Relaxed crystal structures

ZrO2(NO2) (Pmmn), relaxed in r2SCAN+rVV10:
{"group": "Pmmn", "origin": 2, "cell": {"a": 3.303, "b": 5.34, "c": 9.528}, "sites": [["Zr", "2a", 0.25, 0.25, 0.0534], ["N", "2b", 0.25, 0.75, 0.4098], ["O", "4e", 0.25, 0.5118, 0.8959], ["O", "4e", 0.25, 0.5442, 0.3609]]}

ZrO2(NO2) (P21/m), relaxed in r2SCAN+rVV10:
{"group": "P2_1/m", "cell": {"a": 5.581, "b": 3.636, "c": 14.557, "beta": 79.19}, "sites": [["Zr", "2e", 0.2859, 0.25, 0.088], ["O", "2e", 0.1111, 0.75, 0.0682], ["O", "2e", 0.5783, 0.75, 0.0586], ["Zr", "2e", 0.7744, 0.75, 0.163], ["O", "2e", 0.9397, 0.25, 0.1749], ["O", "2e", 0.4758, 0.25, 0.1975], ["O", "2e", 0.6824, 0.75, 0.32], ["O", "2e", 0.0733, 0.75, 0.2874], ["N", "2e", 0.885, 0.75, 0.3499], ["O", "2e", 0.8897, 0.75, 0.433], ["N", "2e", 0.2809, 0.25, 0.3281], ["O", "2e", 0.3919, 0.25, 0.3831]]}

ZrO2(NO2) (P-1), relaxed in r2SCAN+rVV10:
{"group": "P-1", "cell": {"a": 5.09, "b": 5.31, "c": 33.159, "alpha": 85.7, "beta": 88.96, "gamma": 89.5}, "sites": [["Zr", "2i", 0.2393, 0.0258, 0.033], ["Zr", "2i", 0.6749, 0.5181, 0.0448], ["O", "2i", 0.5492, 0.2587, 0.0026], ["O", "2i", 0.888, 0.8458, 0.0279], ["O", "2i", 0.0302, 0.3385, 0.0501], ["O", "2i", 0.367, 0.7253, 0.0754], ["Zr", "2i", 0.1577, 0.4092, 0.1115], ["Zr", "2i", 0.5958, 0.9044, 0.1219], ["O", "2i", 0.4682, 0.2035, 0.0803], ["O", "2i", 0.8024, 0.5858, 0.1061], ["O", "2i", 0.9594, 0.069, 0.1254], ["O", "2i", 0.2953, 0.6693, 0.1535], ["Zr", "2i", 0.0697, 0.9626, 0.1881], ["Zr", "2i", 0.5447, 0.4426, 0.1974], ["O", "2i", 0.3928, 0.1864, 0.1584], ["O", "2i", 0.7306, 0.7804, 0.1828], ["O", "2i", 0.8935, 0.2879, 0.1959], ["O", "2i", 0.2315, 0.6472, 0.2303], ["O", "2i", 0.3608, 0.1243, 0.2349], ["O", "2i", 0.6028, 0.358, 0.2682], ["N", "2i", 0.4465, 0.1755, 0.2709], ["O", "2i", 0.3785, 0.0557, 0.3009], ["N", "2i", 0.0864, 0.6493, 0.2641], ["O", "2i", 0.9258, 0.8191, 0.2605], ["O", "2i", 0.8688, 0.046, 0.3518], ["O", "2i", 0.9654, 0.4457, 0.3542], ["O", "2i", 0.3304, -0.086, 0.3886], ["O", "2i", 0.4289, 0.3142, 0.3895], ["N", "2i", 0.9942, 0.2239, 0.3594], ["N", "2i", 0.3009, 0.1361, 0.3835], ["O", "2i", 0.7684, 0.5955, 0.4376], ["O", "2i", 0.8592, 0.9938, 0.443], ["O", "2i", 0.2345, 0.4575, 0.4715], ["O", "2i", 0.3262, 0.8551, 0.4773], ["N", "2i", 0.8925, 0.7715, 0.446], ["N", "2i", 0.2016, 0.68, 0.4687]]}

ZrO2(NO2) (P-1), relaxed in r2SCAN+rVV10:
{"group": "P-1", "cell": {"a": 5.939, "b": 3.481, "c": 42.315, "alpha": 84.98, "beta": 83.54, "gamma": 90.35}, "sites": [["Zr", "2i", 0.5561, 0.699, 0.0479], ["Zr", "2i", 0.0871, 0.2121, 0.0333], ["O", "2i", 0.7782, 0.179, 0.065], ["O", "2i", 0.4547, 0.22, 0.0276], ["O", "2i", 0.8651, 0.7321, 0.0162], ["O", "2i", 0.1885, 0.6912, 0.0536], ["Zr", "2i", 0.1994, 0.6102, 0.1292], ["Zr", "2i", 0.7305, 0.1233, 0.1144], ["O", "2i", 0.422, 0.0901, 0.1463], ["O", "2i", 0.0983, 0.1311, 0.1088], ["O", "2i", 0.5081, 0.6433, 0.0974], ["O", "2i", 0.832, 0.6025, 0.1347], ["Zr", "2i", 0.8457, 0.5241, 0.211], ["Zr", "2i", 0.3747, 0.0334, 0.1957], ["O", "2i", 0.0672, -0.0013, 0.2274], ["O", "2i", 0.7463, 0.0421, 0.1903], ["O", "2i", 0.1511, 0.5544, 0.1787], ["O", "2i", 0.4788, 0.5118, 0.216], ["O", "2i", 0.789, 0.3994, 0.2617], ["N", "2i", 0.6621, 0.5326, 0.2865], ["O", "2i", 0.518, 0.7647, 0.2801], ["O", "2i", 0.7036, 0.4089, 0.3128], ["N", "2i", 0.0672, 0.0155, 0.2729], ["O", "2i", 0.1978, 0.2172, 0.2787], ["O", "2i", 0.4602, 0.7959, 0.3795], ["O", "2i", 0.9044, 0.9232, 0.3623], ["O", "2i", 0.1759, 0.6057, 0.3372], ["O", "2i", 0.1885, 0.1156, 0.4044], ["N", "2i", 0.2772, 0.9229, 0.3849], ["N", "2i", 0.0874, 0.7953, 0.3571], ["O", "2i", 0.7314, 0.8802, 0.4903], ["O", "2i", 0.0067, 0.566, 0.4656], ["O", "2i", 0.7255, 0.3567, 0.4237], ["O", "2i", 0.4502, 0.6703, 0.4484], ["N", "2i", 0.8218, 0.6883, 0.4708], ["N", "2i", 0.635, 0.5484, 0.4431]]}

ZrO2 (P21/m), no spin, relaxed in r2SCAN+rVV10:
{"group": "P2_1/m", "cell": {"a": 5.874, "b": 3.482, "c": 3.828, "beta": 116.22}, "sites": [["Zr", "2e", 0.7679, 0.75, 0.5955], ["O", "2e", 0.9367, 0.75, 0.2001], ["O", "2e", 0.4226, 0.75, 0.6595]]}

ZrO2(NO2) (C2/m), relaxed in r2SCAN+rVV10:
{"group": "C2/m", "cell": {"a": 20.71, "b": 3.606, "c": 9.501, "beta": 107.33}, "sites": [["Zr", "4i", 0.0815, 0, 0.9306], ["Zr", "4i", 0.0653, 0.5, 0.2273], ["O", "4i", 0.039, 0, 0.1341], ["O", "4i", 0.1115, 0.5, 0.0666], ["O", "4i", 0.9637, 0.5, 0.1909], ["O", "4i", 0.1919, 0, 0.9647], ["O", "4i", 0.1254, 0, 0.7436], ["N", "4i", 0.1875, 0, 0.826], ["O", "4i", 0.2348, 0, 0.7796], ["O", "4i", 0.0787, 0.5, 0.4714], ["O", "4i", 0.1664, 0.5, 0.4042], ["N", "4i", 0.1431, 0.5, 0.5136]]}

ZrO2(NO2) (P-1), relaxed in r2SCAN+rVV10:
{"group": "P-1", "cell": {"a": 5.325, "b": 5.202, "c": 32.746, "alpha": 88.26, "beta": 90.85, "gamma": 90.03}, "sites": [["O", "2i", 0.5142, 0.2412, 0.0079], ["O", "2i", 0.0142, 0.2556, 0.008], ["Zr", "2i", 0.2582, 0.5361, 0.0348], ["Zr", "2i", 0.7581, 0.9499, 0.0345], ["O", "2i", 0.0914, 0.8193, 0.067], ["O", "2i", 0.5942, 0.6539, 0.067], ["O", "2i", 0.2633, 0.3143, 0.088], ["O", "2i", 0.7627, 0.151, 0.0882], ["Zr", "2i", 0.0924, 0.0229, 0.1205], ["Zr", "2i", 0.5987, 0.4323, 0.1206], ["O", "2i", 0.3413, 0.7271, 0.1455], ["O", "2i", 0.8423, 0.7159, 0.1484], ["O", "2i", 0.3641, 0.2153, 0.1625], ["O", "2i", 0.865, 0.2214, 0.1644], ["Zr", "2i", 0.1202, 0.5136, 0.1899], ["Zr", "2i", 0.5949, 0.9118, 0.1899], ["O", "2i", 0.8783, 0.723, 0.2256], ["O", "2i", 0.3776, 0.691, 0.2228], ["O", "2i", 0.1654, 0.2269, 0.2425], ["O", "2i", 0.5746, 0.1734, 0.2434], ["N", "2i", 0.373, 0.2079, 0.2629], ["O", "2i", 0.3759, 0.2213, 0.2995], ["N", "2i", 0.8744, 0.7452, 0.2769], ["O", "2i", 1.061, 0.6932, 0.291], ["O", "2i", 0.4176, 0.2874, 0.3917], ["O", "2i", 0.3232, 0.8832, 0.3824], ["O", "2i", 0.8609, 1.026, 0.3533], ["O", "2i", 0.9499, 0.4284, 0.3646], ["N", "2i", 0.2924, 0.1094, 0.3826], ["N", "2i", 0.9842, 0.2034, 0.3639], ["O", "2i", 0.3226, 0.8591, 0.4734], ["O", "2i", 0.2244, 0.4512, 0.4703], ["O", "2i", 0.7568, 0.5828, 0.4417], ["O", "2i", 0.859, 0.9901, 0.4435], ["N", "2i", 0.1952, 0.6772, 0.467], ["N", "2i", 0.8863, 0.7638, 0.4475]]}

ZrO2(NO2) (P-1), relaxed in r2SCAN+rVV10:
{"group": "P-1", "cell": {"a": 3.888, "b": 3.445, "c": 64.58, "alpha": 90.31, "beta": 89.21, "gamma": 90.23}, "sites": [["O", "2i", 0.2879, 0.2498, 0.0063], ["Zr", "2i", 0.4173, 0.7517, 0.022], ["O", "2i", 0.9041, 0.7528, 0.0355], ["O", "2i", 0.416, 0.2538, 0.0459], ["Zr", "2i", 0.9029, 0.2549, 0.0594], ["O", "2i", 0.032, 0.7568, 0.0751], ["O", "2i", 0.6084, 0.2564, 0.0877], ["Zr", "2i", 0.7369, 0.7583, 0.1033], ["O", "2i", 0.2237, 0.7594, 0.1167], ["O", "2i", 0.7353, 0.2604, 0.1274], ["Zr", "2i", 0.2228, 0.2615, 0.1408], ["O", "2i", 0.3478, 0.7634, 0.1563], ["O", "2i", 0.9316, 0.263, 0.1695], ["Zr", "2i", 0.0525, 0.7649, 0.1849], ["O", "2i", 0.5392, 0.7655, 0.1975], ["O", "2i", 0.0425, 0.2669, 0.2104], ["Zr", "2i", 0.5399, 0.2682, 0.2227], ["O", "2i", 0.5387, 0.7699, 0.2382], ["O", "2i", 0.2573, 0.3743, 0.3202], ["O", "2i", 0.0385, 0.214, 0.2684], ["O", "2i", 0.8512, 0.9964, 0.3083], ["O", "2i", 0.4373, 0.5848, 0.2817], ["N", "2i", 0.0836, 0.2207, 0.3076], ["N", "2i", 0.2041, 0.363, 0.2816], ["O", "2i", 0.0085, 0.6689, 0.4021], ["O", "2i", 0.7318, 0.4925, 0.3517], ["O", "2i", 0.5957, 0.2859, 0.3915], ["O", "2i", 0.1447, -0.1252, 0.3622], ["N", "2i", 0.8259, 0.5123, 0.3901], ["N", "2i", 0.9144, 0.6486, 0.3637], ["O", "2i", 0.7621, -0.0508, 0.4842], ["O", "2i", 0.4841, -0.2288, 0.4338], ["O", "2i", 0.3492, 0.566, 0.4737], ["O", "2i", 0.8971, 0.1544, 0.4443], ["N", "2i", 0.5793, -0.2076, 0.4722], ["N", "2i", 0.667, -0.072, 0.4457]]}

ZrO2(NO2) (P-1), relaxed in r2SCAN+rVV10:
{"group": "P-1", "cell": {"a": 5.815, "b": 3.433, "c": 45.387, "alpha": 87.57, "beta": 90.8, "gamma": 90.17}, "sites": [["Zr", "2i", 0.6027, 0.7242, 0.0461], ["Zr", "2i", 0.1186, 0.232, 0.0307], ["O", "2i", 0.8392, 0.2152, 0.0615], ["O", "2i", 0.483, 0.2353, 0.0258], ["O", "2i", 0.8812, 0.741, 0.0155], ["O", "2i", 0.2383, 0.721, 0.051], ["Zr", "2i", 0.3238, 0.6808, 0.1224], ["Zr", "2i", 0.8382, 0.188, 0.1079], ["O", "2i", 0.5549, 0.1715, 0.1384], ["O", "2i", 0.2024, 0.1918, 0.1022], ["O", "2i", 0.6022, 0.6972, 0.0923], ["O", "2i", 0.9599, 0.6772, 0.1277], ["Zr", "2i", 0.0465, 0.636, 0.1978], ["Zr", "2i", 0.5492, 0.1438, 0.1855], ["O", "2i", 0.2492, 0.1302, 0.2133], ["O", "2i", 0.9085, 0.1481, 0.1774], ["O", "2i", 0.3241, 0.6537, 0.1688], ["O", "2i", 0.6833, 0.6317, 0.2068], ["O", "2i", 0.0079, 0.1949, 0.3162], ["O", "2i", 1.0362, 0.6318, 0.2544], ["O", "2i", 0.2996, 0.8793, 0.2987], ["O", "2i", 0.7435, 0.9734, 0.269], ["N", "2i", 0.109, -0.0045, 0.3], ["N", "2i", 0.9301, 0.8396, 0.2699], ["O", "2i", 0.6101, 0.0348, 0.4039], ["O", "2i", 0.5907, 0.4685, 0.3418], ["O", "2i", 0.8877, 0.7145, 0.3837], ["O", "2i", 0.3126, 0.7906, 0.3618], ["N", "2i", 0.699, 0.8337, 0.3867], ["N", "2i", 0.5014, 0.6706, 0.3589], ["O", "2i", 0.2134, 0.8672, 0.4888], ["O", "2i", 0.186, 0.3054, 0.4266], ["O", "2i", 0.4876, 0.5429, 0.4683], ["O", "2i", 0.9117, 0.6298, 0.4471], ["N", "2i", 0.2999, 0.6655, 0.4715], ["N", "2i", 0.0994, 0.5073, 0.4439]]}

ZrO2(NO2) (P21), relaxed in r2SCAN+rVV10:
{"group": "P2_1", "cell": {"a": 3.895, "b": 3.428, "c": 43.687, "beta": 91.03}, "sites": [["Zr", "2a", 0.0843, 0.0002, 0.0326], ["Zr", "2a", 0.226, 0.5002, 0.8468], ["Zr", "2a", 0.2895, 0.5002, 0.2089], ["Zr", "2a", 0.3987, 0.0002, 0.9121], ["N", "2a", 0.0194, 0.0862, 0.7038], ["N", "2a", 0.1261, 0.9398, 0.6653], ["N", "2a", 0.2721, 0.3737, 0.5822], ["N", "2a", 0.3623, 0.2324, 0.5434], ["O", "2a", 0.0541, 0.5903, 0.3533], ["O", "2a", 0.0407, 0.5982, 0.5837], ["O", "2a", 0.0879, 0.5002, 0.0681], ["O", "2a", 0.1046, 0.0002, 0.8697], ["O", "2a", 0.214, 0.8074, 0.2964], ["O", "2a", 0.1921, 0.9399, 0.7234], ["O", "2a", 0.2129, 0.5002, 0.0093], ["O", "2a", 0.214, 0.0002, 0.8092], ["O", "2a", 0.1818, 0.3843, 0.5248], ["O", "2a", 0.2882, 1.0002, 0.1718], ["O", "2a", 0.2953, 0.0003, 0.2321], ["O", "2a", 0.4068, 0.507, 0.4576], ["O", "2a", 0.3584, 0.7162, 0.6644], ["O", "2a", 0.4016, 0.5002, 0.9477], ["O", "2a", 0.4759, 0.0002, 0.1109], ["O", "2a", 0.4562, 0.2216, 0.6005]]}
